Relaxed structures from a DFT study of the aqueous cleavage of the Si-O bond of SiH-O at a corner of the cage Si4O6, whose other corners bear H (a cluster model of hydrogen silsesquioxane) by water (helped by H3PO4); 3 further explicit waters

They can include metastable forms and fragments. Learned potentials proposed many of the starting structures.

The reactants' complex (15 H, 14 O, 1 P and 4 Si atoms, singlet), relaxed in B3LYP-D4 in a continuum of water:
34
pbc="F F F"
O -2.865 -1.109 2.589
Si -1.729 -1.748 3.618
O -0.57 -0.564 3.746
Si 0.136 -0.01 2.353
O -1.154 0.5 1.421
Si -2.368 -0.599 1.092
O -1.589 -1.896 0.43
Si -0.34 -2.603 1.265
O -1.009 -2.96 2.752
O 0.711 -1.363 1.6
O 3.114 1.838 0.144
O 0.906 0.532 -0.964
P -0.202 1.457 -1.581
O -0.569 2.463 -0.41
O 0.454 2.38 -2.653
O -1.368 0.713 -2.12
O -1.379 -1.872 -2.946
O 0.833 -1.957 -1.424
O 2.575 3.597 -1.874
H -2.274 -2.172 4.899
H 1.132 1.029 2.562
H -3.437 -0.052 0.274
H 0.243 -3.782 0.654
H 2.36 1.276 -0.136
H 2.879 2.144 1.034
H 0.887 -0.485 -1.174
H -0.894 1.981 0.385
H 1.295 2.895 -2.355
H -1.432 -0.91 -2.722
H -1.258 -1.904 -3.906
H 0.074 -2.072 -2.058
H 1.62 -2.292 -1.879
H 2.372 4.483 -1.532
H 2.845 3.062 -1.083

The products' complex (15 H, 14 O, 1 P and 4 Si atoms, singlet), relaxed in B3LYP-D4 in a continuum of water:
34
pbc="F F F"
O 2.349 -2.927 0.955
Si 2.286 -1.975 2.312
O 2.891 -0.523 1.842
Si 2.874 0.212 0.359
O 2.144 -0.873 -0.657
Si 1.537 -2.372 -0.375
O -0.032 -2.225 0.119
Si -0.642 -1.949 1.644
O 0.68 -1.809 2.623
O 2.039 1.602 0.406
O 1.741 3.792 -1.265
O -0.788 3.394 -1.334
P -1.213 1.963 -0.904
O -0.849 1.028 -2.108
O -0.584 1.503 0.383
O -2.773 2.072 -0.796
O -1.881 -1.32 -1.911
O -1.541 -0.599 1.646
O -3.723 -0.253 -0.057
H 3.012 -2.533 3.445
H 4.239 0.505 -0.074
H 1.652 -3.243 -1.538
H -1.483 -3.064 2.073
H 2.044 3.029 -0.719
H -1.295 -1.788 -1.284
H 0.227 3.577 -1.335
H 2.148 3.664 -2.136
H 1.037 1.562 0.468
H -3.229 1.217 -0.501
H -3.154 -0.481 0.711
H -1.17 0.228 1.216
H -2.678 -1.105 -1.38
H -4.642 -0.38 0.225
H -1.221 0.072 -2.052

An intermediate (15 H, 14 O, 1 P and 4 Si atoms, singlet), relaxed in B3LYP-D4 in a continuum of water:
34
pbc="F F F"
O -3.163 -0.876 1.686
Si -3.755 0.432 0.83
O -3.093 1.753 1.612
Si -1.445 1.827 1.598
O -0.947 0.397 2.307
Si -1.52 -1.041 1.675
O -1.043 -1.031 0.102
Si -1.279 0.317 -0.913
O -3.036 0.375 -0.62
O -0.961 1.705 0.03
O 0.903 3.501 -0.897
O 2.834 -0.5 -2.011
P 1.945 0.166 -0.93
O 2.537 1.579 -0.685
O 2.114 -0.684 0.359
O 0.508 0.24 -1.415
O 1.843 0.313 2.682
O 2.237 -2.89 -2.556
O 0.1 -3.341 -0.99
H -5.214 0.471 0.829
H -0.904 2.999 2.275
H -1.043 -2.202 2.415
H -1.528 0.297 -2.356
H 0.101 2.993 -0.639
H 1.442 -3.091 -1.988
H 2.614 -1.494 -2.242
H 1.904 2.39 -0.815
H 2 -0.235 1.28
H 0.75 3.789 -1.811
H 2.215 1.207 2.757
H 2.929 -3.504 -2.263
H 0.874 0.426 2.768
H -0.636 -3.774 -1.449
H -0.282 -2.514 -0.622

An intermediate (15 H, 14 O, 1 P and 4 Si atoms, singlet), relaxed in B3LYP-D4 in a continuum of water:
34
pbc="F F F"
O -1.29 -2.243 2.61
Si -2.16 -2.962 1.388
O -1.086 -3.988 0.654
Si 0.309 -3.285 0.083
O 1.029 -2.619 1.435
Si 0.132 -1.479 2.227
O -0.277 -0.331 1.11
Si -1.328 -0.648 -0.224
O -2.468 -1.765 0.314
O -0.158 -2.01 -0.819
O 0.756 1.399 -3.128
O 0.322 2.224 1.494
P 0.217 3.084 0.179
O 1.285 2.778 -0.815
O 0.396 4.575 0.662
O -1.23 2.948 -0.372
O -2.332 0.763 0.119
O 2.949 0.632 -0.352
O 1.702 -0.746 -2.105
H -3.356 -3.642 1.871
H 1.183 -4.247 -0.581
H 0.813 -0.914 3.385
H -1.166 -0.113 -1.581
H 0.885 1.975 -2.334
H 1.267 0.05 -2.599
H 0.113 1.249 1.384
H 2.405 1.454 -0.428
H -0.284 4.905 1.276
H -1.738 2.04 -0.168
H -2.728 0.802 1.004
H -0.205 1.35 -3.25
H 2.831 0.329 0.562
H 0.962 -1.276 -1.643
H 2.25 -0.288 -1.359

An intermediate (15 H, 14 O, 1 P and 4 Si atoms, singlet), relaxed in B3LYP-D4 in a continuum of water:
34
pbc="F F F"
O 2.75 2.962 -2.096
Si 1.919 2.83 -0.667
O 2.543 1.469 0.06
Si 2.523 0.043 -0.787
O 3.283 0.385 -2.216
Si 2.637 1.639 -3.106
O 1.052 1.302 -3.23
Si -0.024 1.016 -1.872
O 0.375 2.443 -1.059
O 0.927 -0.216 -1.159
O -0.785 0.803 2.078
O -0.178 -2.236 0.182
P 0.486 -2.442 1.603
O 1.525 -3.489 1.663
O 1.084 -1.043 2.018
O -0.725 -2.79 2.542
O -2.713 -1.099 2.31
O -1.36 0.798 -0.515
O -3.116 -1.214 -0.413
H 2.032 4.018 0.171
H 3.134 -1.074 -0.084
H 3.343 1.845 -4.367
H -1.144 0.711 -2.769
H -1.569 0.279 2.372
H -1.101 0.89 0.445
H 0.199 -1.49 -0.364
H -0.741 1.598 2.631
H 0.425 -0.284 2.073
H -1.52 -2.169 2.483
H -3.019 -1.157 1.373
H -2.008 0.043 -0.575
H -3.496 -1.215 2.869
H -3.976 -1.101 -0.848
H -2.762 -2.056 -0.746

An intermediate (15 H, 14 O, 1 P and 4 Si atoms, singlet), relaxed in B3LYP-D4 in a continuum of water:
34
pbc="F F F"
O -1.917 -0.133 -3.383
Si -1.339 1.424 -3.203
O 0.262 1.316 -3.663
Si 1.192 0.273 -2.765
O 0.445 -1.205 -2.94
Si -1.142 -1.265 -2.451
O -1.17 -0.715 -0.915
Si -0.523 0.867 -0.321
O -1.354 1.741 -1.62
O 1.015 0.698 -1.204
O -2.192 0.718 3.38
O -1.059 -2.211 1.177
P 0.12 -1.384 1.831
O 0.182 -0.031 1.123
O -0.296 -1.152 3.334
O 1.405 -2.16 1.833
O -2.243 0.958 0.678
O 3.204 1.08 0.257
O 3.613 -1.147 1.293
H -2.074 2.371 -4.038
H 2.58 0.241 -3.217
H -1.715 -2.6 -2.601
H -0.163 2.119 0.384
H -1.924 1.532 3.838
H 2.676 -1.58 1.512
H -1.273 -1.789 0.287
H -3.056 0.482 3.757
H -1.035 -0.487 3.442
H -2.207 0.885 1.67
H -2.898 0.306 0.379
H 4.055 -1.705 0.629
H 2.362 0.988 -0.272
H 3.447 -0.189 0.858
H 3.022 1.752 0.932
